Relaxed point defects in AuAg2In3O6 (C2/m)

Each is one defect in a periodic cell, named by the atoms that it adds and removes. Nearby atoms may have rearranged, and its site needn't be the most stable one. Unless it was free, the lattice is the bulk crystal's, which may come from another functional.

O in place of one Au atom (Ag12Au5In18O37, charge -1), relaxed in r2SCAN+rVV10:
72
Lattice="0 -9.8311 0 6.6232 -4.9155 6.2947 -10.3685 -4.9155 6.2531" pbc="T T T"
O 0.018 -6.543 2.007
O 0.02 -3.307 2.007
O 0.024 -9.838 2.055
O -2.825 -8.148 2.082
O -2.797 -4.926 2.088
O -2.823 -1.703 2.076
In -0.892 -11.44 3.059
In -3.76 -9.84 3.109
In 1.885 -9.84 3.068
In -0.894 -8.237 3.061
In 1.934 -6.569 3.095
In -0.91 -4.924 3.137
In 1.934 -3.279 3.098
In -3.75 -6.564 3.196
In -3.75 -3.284 3.195
O -1.821 -13.093 4.234
O -4.699 -11.462 4.234
O 0.964 -11.505 4.178
O -1.892 -9.839 4.21
O 3.78 -9.834 4.176
O -4.699 -8.213 4.234
O 0.965 -8.171 4.179
O -1.822 -6.58 4.238
O -4.714 -4.922 4.193
O 0.965 -4.924 4.157
O 3.731 -12.869 4.267
O 3.734 -6.801 4.266
O 4.069 -4.922 5.938
Ag -7.495 -13.097 6.196
Ag 0.979 -11.499 6.249
Au -1.865 -9.841 6.236
Ag -7.488 -6.574 6.195
Ag 0.912 -4.923 6.248
Au -1.836 -13.102 6.275
Ag 3.757 -12.798 6.308
Ag -4.717 -11.4 6.347
Ag -7.397 -9.826 6.344
Ag 3.842 -9.842 6.273
Ag -4.718 -8.288 6.348
Ag 0.982 -8.167 6.25
Ag 3.749 -6.878 6.304
Au -1.835 -6.582 6.278
Ag -4.657 -4.929 6.261
O -4.616 -14.755 8.328
O 0.98 -14.759 8.343
O -7.508 -13.122 8.255
O -1.862 -13.101 8.315
O 1.025 -11.493 8.327
O -1.832 -9.84 8.259
O 1.025 -8.191 8.328
O -7.507 -6.561 8.256
O -1.862 -6.582 8.316
O -4.727 -11.425 8.442
O -4.728 -8.255 8.444
O -7.374 -9.841 8.471
In -5.618 -16.367 9.336
In -5.618 -13.14 9.335
In 0.048 -9.84 9.344
In 0.053 -16.395 9.413
In -2.759 -14.755 9.431
In 0.053 -13.116 9.411
In -2.825 -11.433 9.437
In -2.826 -8.246 9.438
In -5.625 -9.836 9.945
O -0.885 -11.472 10.42
O -0.886 -8.206 10.422
O -3.721 -16.368 10.504
O -0.888 -14.753 10.505
O -3.719 -13.14 10.505
O -3.609 -9.84 10.565
Au -3.727 -16.367 12.527
Au -3.719 -13.148 12.528

O in place of one Au atom (Ag12Au5In18O37, charge -2, atomic moments summing to 0.9 μB), loosely relaxed in r2SCAN+rVV10:
72
Lattice="0 -9.8311 0 6.6232 -4.9155 6.2947 -10.3685 -4.9155 6.2531" pbc="T T T"
O 0.018 -6.54 2.005
O 0.016 -3.306 2.006
O 0.021 -9.838 2.052
O -2.83 -8.145 2.131
O -2.801 -4.924 2.11
O -2.826 -1.704 2.13
In -0.897 -11.439 3.059
In -3.753 -9.839 3.116
In 1.88 -9.839 3.066
In -0.897 -8.236 3.055
In 1.942 -6.57 3.088
In -0.909 -4.924 3.138
In 1.94 -3.278 3.084
In -3.749 -6.562 3.205
In -3.747 -3.283 3.204
O 0.968 -4.923 4.149
O 3.709 -12.852 4.233
O -4.711 -11.46 4.247
O 0.954 -11.505 4.167
O -1.883 -9.836 4.224
O 3.773 -9.835 4.155
O -4.712 -8.213 4.247
O 0.954 -8.171 4.168
O 3.717 -6.824 4.229
O -4.722 -4.92 4.202
O -1.814 -13.103 4.251
O -1.815 -6.572 4.251
O 4.172 -4.925 5.904
Ag -7.51 -13.113 6.18
Ag 0.989 -11.493 6.244
Au -1.859 -9.836 6.242
Ag 0.993 -8.162 6.245
Ag -7.504 -6.563 6.18
Ag 0.999 -4.917 6.243
Au -1.829 -13.111 6.285
Ag 3.726 -12.743 6.328
Ag -7.406 -9.833 6.337
Ag 3.807 -9.844 6.272
Ag 3.762 -6.942 6.324
Au -1.828 -6.57 6.284
Ag -4.657 -4.928 6.266
Ag -4.722 -11.395 6.352
Ag -4.726 -8.291 6.354
O -7.521 -13.134 8.228
O -7.52 -6.548 8.229
O -4.615 -14.758 8.329
O 0.985 -14.758 8.344
O -1.86 -13.108 8.321
O 1.023 -11.491 8.334
O -1.827 -9.841 8.259
O 1.024 -8.191 8.334
O -1.86 -6.576 8.32
O -4.718 -11.425 8.437
O -4.722 -8.257 8.442
O -7.378 -9.842 8.45
In -5.633 -16.373 9.33
In -5.63 -13.136 9.324
In 0.049 -9.839 9.34
In 0.056 -16.394 9.408
In -2.765 -14.756 9.439
In 0.056 -13.117 9.408
In -2.83 -11.435 9.432
In -2.831 -8.246 9.431
In -5.64 -9.837 10.021
O -0.887 -11.473 10.41
O -0.888 -8.204 10.411
O -3.723 -16.369 10.5
O -0.889 -14.754 10.5
O -3.721 -13.14 10.501
O -3.583 -9.84 10.561
Au -3.731 -16.369 12.525
Au -3.726 -13.145 12.526

O in place of one In atom (Ag12Au6In17O37, charge +1), loosely relaxed in r2SCAN+rVV10:
72
Lattice="0 -9.8311 0 6.6232 -4.9155 6.2947 -10.3685 -4.9155 6.2531" pbc="T T T"
O -0.218 -9.836 1.89
O 0.045 -6.543 2.022
O -0.004 -3.285 2.02
O -2.809 -11.484 2.107
O -2.817 -8.175 2.093
O -2.794 -4.921 2.11
O 2.119 -9.37 2.878
In -3.755 -9.834 3.148
In -0.868 -8.227 3.09
In 1.907 -3.158 3.141
In -0.868 -11.431 3.153
In -3.758 -6.56 3.163
In 1.859 -6.488 3.241
In -0.924 -4.893 3.167
In -3.77 -3.269 3.152
O -1.888 -13.104 4.246
O 3.79 -13.125 4.241
O -4.716 -11.465 4.23
O -1.859 -9.802 4.24
O -4.717 -8.194 4.215
O -1.832 -6.566 4.234
O 3.752 -6.594 4.217
O -4.714 -4.915 4.209
O 0.937 -4.855 4.223
O 0.868 -11.591 4.268
O 0.927 -8.088 4.257
O 3.996 -9.826 4.386
Ag -7.866 -13.423 6.238
Au -10.326 -11.471 6.24
Ag -7.47 -6.651 6.198
Au 6.464 -4.948 6.223
Ag -4.68 -14.746 6.287
Ag 0.942 -14.716 6.29
Au -1.878 -13.131 6.268
Ag 3.801 -13.121 6.313
Ag -4.681 -11.507 6.299
Ag 0.937 -11.491 6.273
Ag -7.607 -9.808 6.265
Au -1.857 -9.837 6.258
Au -10.354 -8.18 6.261
Ag -4.713 -8.215 6.282
Ag 0.82 -8.023 6.276
Au -1.824 -6.557 6.26
Ag 3.827 -6.568 6.318
Ag 4.064 -9.839 6.369
O -7.427 -6.648 8.204
O -1.866 -13.124 8.3
O 0.996 -11.471 8.336
O -7.562 -9.865 8.336
O -1.874 -9.842 8.284
O 0.966 -8.181 8.344
O -1.853 -6.554 8.295
O 0.974 -14.766 8.355
O -4.698 -14.718 8.369
O -7.659 -13.333 8.354
O -4.74 -11.526 8.378
O -4.696 -8.19 8.351
In -5.706 -16.354 9.42
In -2.803 -14.762 9.4
In 0.046 -13.112 9.392
In -2.804 -11.475 9.372
In -5.676 -9.828 9.383
In 0.043 -9.834 9.388
In -2.82 -8.196 9.37
In 0.032 -16.395 9.458
In -5.605 -13.141 9.539
O -0.925 -11.47 10.429
O -3.727 -16.401 10.503
O -0.93 -14.743 10.479
O -3.67 -13.094 10.53
O -3.762 -9.853 10.454
O -0.961 -8.223 10.461

O in place of one In atom (Ag12Au6In17O37, charge -1, atomic moments summing to 1.8 μB), loosely relaxed in r2SCAN+rVV10:
72
Lattice="0 -9.8311 0 6.6232 -4.9155 6.2947 -10.3685 -4.9155 6.2531" pbc="T T T"
Au 0.005 -3.276 0.02
O 0.104 -9.99 1.946
O 0.105 -6.395 1.947
O -2.962 -8.194 2.032
O -2.819 -4.904 2.074
O 0.005 -3.278 2.053
O -2.818 -1.654 2.074
In 1.899 -9.895 2.988
In 1.898 -6.488 2.987
In -0.934 -11.414 3.126
In -3.707 -9.787 3.137
In -3.708 -6.598 3.135
In -0.934 -4.97 3.126
In 1.897 -3.275 3.141
In -3.753 -3.276 3.153
O -0.516 -8.197 3.547
O 0.72 -8.192 4.142
O -1.833 -13.105 4.226
O 3.783 -13.104 4.235
O -4.705 -11.46 4.207
O 0.98 -11.441 4.178
O 3.701 -9.818 4.203
O -4.744 -8.189 4.231
O 3.7 -6.559 4.203
O -4.706 -4.917 4.207
O 0.979 -4.936 4.179
O -1.939 -9.992 4.34
O -1.94 -6.389 4.338
Ag -7.584 -13.099 6.242
Ag -7.509 -9.773 6.214
Ag -7.513 -6.597 6.215
Ag -4.695 -14.749 6.284
Au -1.87 -13.108 6.254
Ag 3.754 -13.116 6.312
Ag -4.699 -11.477 6.285
Ag 0.985 -11.441 6.261
Au -1.906 -9.912 6.311
Ag 3.761 -9.847 6.293
Ag -4.7 -8.205 6.293
Ag 0.636 -8.181 6.288
Ag 3.757 -6.552 6.293
Au -1.908 -6.47 6.309
Ag 0.982 -4.927 6.262
O 0.972 -14.767 8.338
O -7.561 -13.109 8.338
O -1.888 -13.108 8.296
O 0.971 -11.456 8.338
O -7.463 -9.774 8.288
O -1.868 -9.835 8.337
O -7.463 -6.612 8.288
O -1.868 -6.551 8.336
O -4.709 -14.734 8.381
O -4.708 -11.482 8.382
O -4.673 -8.193 8.375
O 0.976 -8.196 8.352
In -5.644 -16.389 9.435
In 0.061 -16.378 9.418
In -2.811 -14.737 9.409
In -5.673 -13.106 9.442
In 0.06 -13.109 9.369
In -2.81 -11.478 9.41
In -5.645 -9.824 9.436
In 0.06 -9.84 9.417
In -2.795 -8.192 9.408
O -0.933 -14.73 10.435
O -0.931 -11.484 10.436
O -3.744 -16.382 10.49
O -3.759 -13.106 10.523
O -3.744 -9.83 10.489
O -0.921 -8.191 10.456
Au -3.701 -16.334 12.52
Au -3.699 -9.889 12.519

O in place of one In atom (Ag12Au6In17O37, charge -3), relaxed in r2SCAN+rVV10:
72
Lattice="0 -9.8311 0 6.6232 -4.9155 6.2947 -10.3685 -4.9155 6.2531" pbc="T T T"
O 0.059 -10.059 1.867
O 0.06 -6.31 1.853
O -3.043 -8.195 1.966
O -0.065 -3.275 2.048
O -2.878 -4.887 2.068
O -2.88 -1.673 2.066
In 1.793 -6.56 3.038
In -0.976 -11.382 3.117
In -3.724 -9.786 3.119
In 1.788 -9.812 3.05
In -3.725 -6.6 3.118
In -0.971 -5.003 3.12
In 1.838 -3.273 3.117
In -3.772 -3.278 3.206
O 0.485 -8.131 3.796
O -1.85 -13.106 4.219
O 0.932 -11.452 4.178
O -4.746 -11.439 4.217
O 3.778 -9.891 4.173
O -4.785 -8.19 4.195
O 3.749 -6.496 4.171
O -4.748 -4.94 4.217
O 0.937 -4.919 4.179
O 3.746 -3.273 4.181
O -1.998 -9.981 4.304
O -2.004 -6.391 4.307
O 1.758 -8.259 4.652
Au -1.873 -13.104 6.242
Ag -7.615 -9.767 6.224
Ag -4.718 -8.202 6.248
Ag -7.616 -6.592 6.227
Ag -7.619 -13.107 6.25
Ag 3.672 -13.112 6.252
Ag -4.692 -11.471 6.28
Ag 0.942 -11.417 6.261
Au -1.928 -9.896 6.276
Ag 3.791 -9.883 6.271
Au 6.581 -8.188 6.307
Au -1.92 -6.482 6.277
Ag 3.774 -6.52 6.27
Ag -4.694 -4.923 6.276
Ag 0.944 -4.948 6.261
Ag 1.193 -8.235 6.539
O 0.933 -14.781 8.348
O -4.719 -14.716 8.347
O -7.535 -13.112 8.31
O -1.906 -13.108 8.285
O 0.931 -11.438 8.348
O -7.541 -9.805 8.289
O -1.881 -9.84 8.321
O -4.713 -8.198 8.322
O -7.544 -6.576 8.292
O -1.878 -6.548 8.321
O -4.725 -11.499 8.354
O 0.909 -8.194 8.515
In 0.028 -13.108 9.346
In -5.688 -16.391 9.365
In -2.847 -14.74 9.376
In -2.848 -11.476 9.378
In -5.691 -9.824 9.377
In -2.83 -8.192 9.356
In 0.003 -16.362 9.465
In -5.719 -13.109 9.459
In 0.001 -9.854 9.468
O -3.772 -16.393 10.416
O -0.982 -14.706 10.439
O -0.984 -11.507 10.441
O -3.773 -9.822 10.423
O -0.998 -18.022 10.476
O -3.774 -13.106 10.503
Au -3.739 -16.271 12.445
Au -3.738 -9.938 12.455

O in place of one In atom (Ag12Au6In17O37, charge -2, atomic moments summing to 0.9 μB), loosely relaxed in r2SCAN+rVV10:
72
Lattice="0 -9.8311 0 6.6232 -4.9155 6.2947 -10.3685 -4.9155 6.2531" pbc="T T T"
O 0.064 -9.949 1.945
O 0.075 -6.416 1.931
O -2.989 -8.194 2.003
O -0.026 -3.274 2.037
O -2.841 -4.896 2.065
O -2.841 -1.666 2.061
In 1.855 -9.861 2.987
In 1.857 -6.522 2.984
In -0.949 -11.391 3.112
In -3.712 -9.788 3.125
In -3.709 -6.599 3.127
In -0.947 -4.992 3.109
In 1.871 -3.276 3.115
In -3.742 -3.277 3.193
O -0.405 -8.185 4.122
O -1.819 -13.111 4.215
O 3.758 -13.104 4.214
O -4.732 -11.454 4.2
O 0.965 -11.446 4.163
O 3.703 -9.823 4.183
O -4.76 -8.189 4.212
O 3.705 -6.556 4.183
O -4.727 -4.929 4.204
O 0.965 -4.933 4.162
O -1.997 -10.038 4.333
O 1.034 -8.181 4.275
O -1.972 -6.374 4.327
Ag -7.587 -13.099 6.22
Au -1.856 -13.111 6.243
Ag 0.97 -11.441 6.247
Ag -7.535 -9.782 6.209
Ag -7.539 -6.593 6.209
Ag 0.97 -4.933 6.246
Ag 3.696 -13.112 6.288
Ag -4.693 -11.459 6.276
Au -1.94 -9.928 6.302
Ag 3.761 -9.839 6.279
Ag -4.703 -8.205 6.278
Au 6.611 -8.188 6.301
Ag 3.758 -6.561 6.278
Au -1.934 -6.462 6.299
Ag -4.692 -4.935 6.277
Ag 1.163 -8.192 6.355
O 0.965 -14.769 8.328
O -7.531 -13.111 8.299
O -1.893 -13.107 8.289
O 0.965 -11.45 8.33
O -7.486 -9.788 8.282
O -1.875 -9.83 8.334
O -7.489 -6.598 8.281
O -1.878 -6.552 8.332
O -4.711 -14.736 8.37
O -4.71 -11.479 8.37
O -4.696 -8.193 8.366
O 0.991 -8.195 8.393
In -5.667 -16.385 9.421
In 0.043 -16.376 9.404
In -2.818 -14.74 9.394
In -5.679 -13.106 9.426
In 0.051 -13.108 9.352
In -2.818 -11.472 9.396
In -5.665 -9.828 9.425
In 0.044 -9.84 9.407
In -2.813 -8.191 9.394
O -0.942 -14.725 10.427
O -0.941 -11.487 10.427
O -0.938 -8.189 10.439
O -3.756 -16.379 10.47
O -3.762 -13.106 10.506
O -3.754 -9.832 10.477
Au -3.706 -16.32 12.503
Au -3.711 -9.889 12.513

Ag in place of one O atom (Ag13Au6In18O35, charge +1), loosely relaxed in r2SCAN+rVV10:
72
Lattice="0 -9.8311 0 6.6232 -4.9155 6.2947 -10.3685 -4.9155 6.2531" pbc="T T T"
Au -0.031 -9.832 0.033
Au -0.005 -6.518 0.039
Au 0.013 -3.323 0.036
O -0.031 -9.83 2.061
O -2.808 -8.148 2.086
O -0.038 -6.535 2.07
O -2.817 -4.916 2.133
O -0.036 -3.297 2.068
O -2.809 -1.686 2.087
In -3.793 -9.831 3.023
In 1.873 -6.549 3.134
In 1.873 -3.279 3.138
In -0.954 -11.468 3.172
In 1.882 -9.829 3.153
In -0.955 -8.192 3.173
In -3.807 -6.547 3.154
In -0.95 -4.913 3.226
In -3.811 -3.284 3.156
O -4.76 -11.411 4.147
O 3.758 -13.103 4.242
O 0.919 -11.469 4.2
O -1.942 -9.829 4.234
O -4.754 -8.25 4.152
O 0.921 -8.185 4.196
O 3.76 -6.551 4.245
O -4.769 -4.916 4.214
O 0.944 -4.911 4.244
O -1.924 -13.081 4.278
O 3.757 -9.826 4.251
O -1.92 -6.571 4.279
Ag 2.24 -4.959 6.105
Ag -7.544 -9.823 6.235
Ag -4.743 -14.744 6.293
Ag -7.587 -13.107 6.259
Au -2.007 -13.004 6.294
Ag 4.076 -12.851 6.307
Ag 0.93 -11.501 6.273
Ag -4.743 -11.407 6.258
Au -1.959 -9.832 6.273
Ag 3.819 -9.837 6.336
Ag -4.713 -8.24 6.261
Ag 0.943 -8.147 6.269
Ag 4.117 -6.84 6.308
Au -2.01 -6.65 6.295
Ag -7.58 -6.538 6.262
Ag -0.053 -14.742 7.165
O -7.557 -13.109 8.335
O -1.959 -13.09 8.332
O 0.94 -11.473 8.348
O -7.55 -9.832 8.32
O -1.934 -9.835 8.312
O 0.942 -8.196 8.345
O -7.558 -6.554 8.337
O -1.972 -6.579 8.33
O -4.721 -14.746 8.376
O -4.722 -11.47 8.364
O -4.723 -8.194 8.368
In -5.684 -16.382 9.416
In -0.022 -16.434 9.436
In -2.866 -14.748 9.448
In -5.684 -13.108 9.413
In -0.019 -13.06 9.447
In -2.867 -11.456 9.447
In -5.685 -9.83 9.414
In -0.015 -9.831 9.391
In -2.869 -8.209 9.45
O -0.937 -14.749 10.425
O -3.774 -13.11 10.549
O -0.974 -11.454 10.471
O -3.792 -9.833 10.549
O -0.975 -8.205 10.466
O -3.777 -16.382 10.552

Ag in place of one In atom (Ag13Au6In17O36, charge -2), relaxed in r2SCAN+rVV10:
72
Lattice="0 -9.8311 0 6.6232 -4.9155 6.2947 -10.3685 -4.9155 6.2531" pbc="T T T"
Au 0.002 -3.263 0.014
O 0.117 -10.011 1.956
O -3.03 -8.194 2.031
O 0.128 -6.359 1.953
O -0.015 -3.276 2.045
O -2.834 -4.905 2.081
O -2.835 -1.653 2.081
In -0.935 -11.432 3.135
In 1.891 -9.819 3.12
Ag -0.936 -8.193 3.136
In 1.893 -6.566 3.121
In -0.935 -4.952 3.137
In 1.896 -3.276 3.12
In -3.765 -9.818 3.152
In -3.762 -6.565 3.153
In -3.767 -3.277 3.154
O -1.855 -13.108 4.229
O 3.784 -13.105 4.225
O -4.748 -11.479 4.205
O 0.963 -11.479 4.192
O 3.801 -9.841 4.22
O -4.759 -8.188 4.232
O 1.158 -8.191 4.241
O 3.801 -6.539 4.221
O -4.745 -4.901 4.207
O 0.964 -4.9 4.193
O -1.999 -10.027 4.32
O -1.987 -6.373 4.315
Ag -7.536 -13.098 6.231
Au -10.308 -11.378 6.222
Ag -7.544 -9.811 6.245
Ag -7.546 -6.55 6.243
Au -10.304 -4.989 6.224
Ag -4.696 -14.747 6.283
Au -1.878 -13.117 6.26
Ag 3.728 -13.113 6.296
Ag -4.698 -11.486 6.282
Ag 0.957 -11.462 6.267
Au -1.935 -9.92 6.303
Ag 3.793 -9.836 6.3
Ag -4.704 -8.202 6.294
Ag 1.025 -8.186 6.272
Ag 3.79 -6.559 6.3
Au -1.938 -6.477 6.301
Ag 0.957 -4.909 6.268
O 0.95 -14.76 8.347
O -7.481 -13.111 8.294
O -1.88 -13.108 8.304
O 0.951 -11.458 8.346
O -7.492 -9.821 8.322
O -1.875 -9.829 8.334
O 0.968 -8.194 8.343
O -7.494 -6.568 8.319
O -1.877 -6.556 8.334
O -4.681 -14.742 8.37
O -4.681 -11.478 8.369
O -4.683 -8.195 8.372
In -5.653 -16.387 9.421
In 0.035 -16.387 9.398
In -2.808 -14.742 9.41
In -5.656 -13.108 9.429
In 0.04 -13.106 9.392
In -2.809 -11.473 9.411
In -5.651 -9.829 9.423
In 0.037 -9.829 9.399
In -2.808 -8.192 9.409
O -0.934 -8.19 10.448
O -3.741 -16.388 10.485
O -0.936 -14.738 10.452
O -3.736 -13.108 10.517
O -0.936 -11.472 10.451
O -3.739 -9.828 10.486

Ag in place of one In atom (Ag13Au6In17O36, charge -1, atomic moments summing to 1 μB), relaxed in r2SCAN+rVV10:
72
Lattice="0 -9.8311 0 6.6232 -4.9155 6.2947 -10.3685 -4.9155 6.2531" pbc="T T T"
Au -0.001 -3.271 0.008
O 0.042 -9.931 1.99
O 0.084 -6.4 1.957
O -0.007 -3.263 2.039
O -2.828 -8.199 2.114
O -2.829 -4.913 2.089
O -2.832 -1.649 2.088
In -0.942 -11.453 3.147
In 1.884 -9.826 3.103
Ag -0.936 -8.192 3.136
In 1.887 -6.551 3.094
In -0.929 -4.932 3.126
In -3.774 -3.278 3.148
In 1.902 -3.274 3.125
In -3.759 -9.833 3.178
In -3.756 -6.558 3.17
O -1.865 -13.121 4.234
O 3.777 -13.102 4.249
O -4.747 -11.485 4.208
O 0.958 -11.47 4.184
O 3.761 -9.826 4.224
O -4.735 -8.188 4.22
O 0.956 -8.185 4.159
O 3.761 -6.552 4.223
O -4.736 -4.906 4.208
O 0.96 -4.903 4.185
O -1.956 -9.985 4.315
O -1.913 -6.454 4.282
Ag -7.549 -13.099 6.229
Ag -7.539 -9.815 6.236
Ag 0.939 -8.188 6.231
Ag -7.546 -6.552 6.238
Au -10.346 -4.963 6.243
Ag -4.696 -14.744 6.288
Ag 0.973 -14.731 6.263
Au -1.871 -13.114 6.265
Ag 3.817 -13.113 6.337
Ag -4.701 -11.483 6.29
Ag 0.976 -11.467 6.263
Au -1.916 -9.902 6.305
Ag 3.776 -9.831 6.305
Ag -4.689 -8.2 6.296
Ag 3.779 -6.568 6.304
Au -1.896 -6.506 6.282
O 0.991 -14.746 8.343
O -7.506 -13.111 8.306
O -1.877 -13.108 8.305
O 0.99 -11.473 8.344
O -7.493 -9.814 8.318
O -1.878 -9.836 8.333
O 0.975 -8.198 8.318
O -7.504 -6.562 8.318
O -1.878 -6.552 8.314
O -4.692 -14.742 8.375
O -4.69 -11.473 8.38
O -4.691 -8.193 8.381
In -5.656 -16.383 9.432
In 0.036 -16.386 9.381
In -2.809 -14.743 9.406
In -5.66 -13.106 9.428
In 0.042 -13.109 9.392
In -2.81 -11.473 9.416
In -5.653 -9.828 9.439
In 0.039 -9.832 9.389
In -2.808 -8.192 9.41
O -0.927 -14.743 10.441
O -0.925 -11.473 10.445
O -0.926 -8.19 10.439
O -3.739 -16.38 10.487
O -3.741 -13.108 10.517
O -3.739 -9.83 10.506
Au -3.702 -16.314 12.515

Au in place of one O atom (Ag12Au7In18O35, charge +1), loosely relaxed in r2SCAN+rVV10:
72
Lattice="0 -9.8311 0 6.6232 -4.9155 6.2947 -10.3685 -4.9155 6.2531" pbc="T T T"
Au -0.054 -9.831 0.039
Au -0.006 -6.518 0.032
Au 0.013 -3.323 0.031
O -0.047 -9.832 2.069
O -2.822 -8.152 2.099
O -0.056 -6.549 2.059
O -2.833 -4.915 2.136
O -0.05 -3.287 2.058
O -2.825 -1.683 2.101
In -3.801 -9.832 3.026
In 1.862 -6.555 3.099
In 1.863 -3.273 3.111
In -0.967 -11.47 3.189
In 1.869 -9.83 3.156
In -0.968 -8.194 3.192
In -3.813 -6.547 3.169
In -0.957 -4.915 3.207
In -3.817 -3.284 3.175
O -4.782 -11.404 4.138
O -4.773 -8.256 4.142
O 3.744 -13.106 4.24
O 0.915 -11.473 4.201
O -1.953 -9.832 4.247
O 0.918 -8.181 4.197
O 3.743 -6.546 4.243
O -4.776 -4.915 4.227
O 0.94 -4.912 4.191
O -1.914 -13.099 4.289
O 3.746 -9.826 4.255
O -1.913 -6.555 4.288
Ag 2.378 -4.967 5.911
Ag -7.528 -9.817 6.225
Ag -4.743 -14.742 6.303
Ag -7.587 -13.113 6.259
Au -1.945 -13.073 6.312
Ag 4.091 -12.809 6.317
Ag 0.932 -11.49 6.278
Ag -4.747 -11.4 6.254
Au -1.969 -9.835 6.282
Ag 3.78 -9.841 6.34
Ag -4.709 -8.233 6.255
Ag 0.949 -8.149 6.275
Ag 4.141 -6.896 6.32
Au -1.961 -6.588 6.312
Ag -7.578 -6.533 6.261
Au 0.231 -14.746 7.288
O -7.56 -13.117 8.332
O -1.978 -13.081 8.346
O -7.551 -9.831 8.303
O -1.944 -9.834 8.318
O -1.99 -6.583 8.344
O -7.561 -6.547 8.334
O -4.73 -14.745 8.382
O -4.736 -11.471 8.36
O 0.94 -11.458 8.355
O -4.736 -8.191 8.364
O 0.94 -8.206 8.354
In -5.69 -16.379 9.418
In -0.05 -16.449 9.437
In -2.866 -14.746 9.443
In -5.69 -13.109 9.418
In -0.044 -13.045 9.442
In -2.881 -11.453 9.448
In -5.693 -9.829 9.403
In -0.023 -9.831 9.396
In -2.884 -8.211 9.449
O -0.937 -14.747 10.427
O -3.785 -16.379 10.549
O -3.781 -13.111 10.548
O -0.989 -11.444 10.476
O -0.993 -8.216 10.473
O -3.81 -9.832 10.553

Au in place of one O atom (Ag12Au7In18O35, charge -1), loosely relaxed in r2SCAN+rVV10:
72
Lattice="0 -9.8311 0 6.6232 -4.9155 6.2947 -10.3685 -4.9155 6.2531" pbc="T T T"
Au 0.317 -9.542 1.194
O 0.05 -3.31 2.037
O -2.795 -8.158 2.136
O 0.012 -6.473 2.068
O -2.881 -11.484 2.173
O -2.793 -4.889 2.156
In -0.916 -11.425 2.955
In 1.936 -6.521 3.128
In 1.941 -3.244 3.145
In -3.757 -9.817 3.167
In 2 -9.785 3.239
In -0.913 -8.133 3.177
In -3.763 -6.532 3.153
In -0.911 -4.866 3.202
In -3.763 -3.26 3.238
O 0.91 -11.424 4.143
O 3.804 -13.083 4.228
O -1.811 -13.033 4.247
O -1.81 -9.822 4.204
O -4.697 -8.17 4.214
O 0.944 -8.153 4.242
O 3.789 -6.557 4.211
O -4.704 -4.912 4.242
O 0.976 -4.874 4.211
O -4.731 -11.436 4.255
O 3.845 -9.821 4.295
O -1.857 -6.521 4.277
Au 5.301 -5.849 5.92
Ag 0.901 -11.457 6.245
Ag -7.535 -9.797 6.245
Au -1.818 -9.849 6.244
Ag -4.682 -14.763 6.318
Ag 0.91 -14.679 6.29
Ag -7.561 -13.132 6.276
Au -1.815 -13.059 6.276
Ag 3.886 -13.139 6.324
Au -10.334 -11.459 6.283
Ag -4.687 -11.466 6.31
Au -10.254 -8.279 6.251
Ag 0.658 -8.288 6.318
Ag -4.666 -8.153 6.287
Ag -7.527 -6.506 6.277
Au -1.866 -6.538 6.304
Ag 3.844 -9.834 6.372
Ag 2.951 -6.915 6.382
O -7.435 -13.063 8.349
O -1.837 -13.089 8.31
O 0.996 -11.456 8.34
O -7.494 -9.794 8.319
O -1.814 -9.824 8.274
O -1.848 -6.568 8.331
O -7.461 -16.363 8.352
O -4.652 -14.749 8.394
O 0.987 -14.736 8.365
O -4.639 -11.475 8.363
O 0.982 -8.196 8.392
O -4.647 -8.148 8.356
In 0.052 -16.379 9.434
In -2.767 -14.747 9.399
In -5.587 -13.086 9.448
In 0.056 -13.092 9.414
In -2.772 -11.441 9.421
In -5.603 -9.806 9.379
In 0.051 -9.828 9.429
In -2.782 -8.211 9.441
In -5.6 -16.379 9.455
O -3.676 -9.819 10.446
O -0.9 -18.021 10.485
O -3.688 -16.379 10.547
O -0.901 -14.732 10.457
O -3.662 -13.133 10.507
O -0.89 -11.459 10.481

Au in place of one In atom (Ag12Au7In17O36, charge -1, atomic moments summing to 0.9 μB), loosely relaxed in r2SCAN+rVV10:
72
Lattice="0 -9.8311 0 6.6232 -4.9155 6.2947 -10.3685 -4.9155 6.2531" pbc="T T T"
Au 0.005 -3.236 0.013
Au 0 -0.011 0.014
O 0.217 -6.202 1.874
O 0.01 -9.886 2.025
O -0.006 -3.206 2.046
O -2.855 -8.239 2.123
O -2.828 -4.946 2.081
O -2.839 -1.672 2.083
In 1.888 -9.802 3.114
Au -0.936 -8.192 3.134
In 1.908 -6.517 3.079
In -0.914 -4.929 3.093
In -3.775 -3.3 3.139
In 1.903 -3.252 3.134
In -0.959 -11.455 3.179
In -3.781 -9.866 3.194
In -3.76 -6.582 3.16
O 0.982 -8.144 4.147
O -4.783 -11.531 4.205
O 0.955 -11.438 4.192
O 3.768 -9.81 4.222
O -4.74 -8.202 4.222
O -1.881 -6.5 4.247
O 3.768 -6.533 4.225
O -4.726 -4.933 4.204
O 0.967 -4.88 4.19
O -1.866 -3.346 4.228
O 3.785 -13.073 4.251
O -2.09 -10.181 4.399
Ag -7.537 -13.089 6.232
Ag -7.515 -9.793 6.235
Ag 0.897 -8.177 6.225
Ag -7.536 -6.553 6.244
Ag -4.705 -14.742 6.282
Ag 0.982 -14.73 6.262
Au -1.872 -13.15 6.26
Ag 3.852 -13.12 6.34
Ag -4.724 -11.506 6.29
Ag 0.973 -11.45 6.268
Ag 3.778 -9.849 6.3
Ag -4.7 -8.211 6.295
Ag 3.77 -6.568 6.305
Au -1.873 -6.542 6.258
Au -1.961 -9.972 6.356
O 0.983 -14.766 8.343
O -7.5 -13.097 8.305
O -1.879 -13.108 8.302
O 0.984 -11.489 8.346
O -7.457 -9.768 8.321
O 0.967 -8.226 8.315
O -1.878 -6.563 8.292
O -7.515 -6.534 8.322
O -4.696 -14.725 8.365
O -4.682 -11.461 8.386
O -1.874 -9.836 8.37
O -4.684 -8.185 8.375
In -5.657 -16.369 9.416
In 0.024 -16.406 9.372
In -2.808 -14.743 9.385
In -5.655 -13.09 9.433
In 0.039 -13.125 9.389
In -2.809 -11.474 9.436
In -5.641 -9.809 9.448
In 0.04 -9.846 9.403
In -2.809 -8.193 9.411
O -0.935 -14.756 10.435
O -0.932 -8.199 10.446
O -3.743 -16.38 10.451
O -3.737 -13.109 10.519
O -0.92 -11.49 10.455
O -3.74 -9.822 10.528
Au -3.655 -16.245 12.465
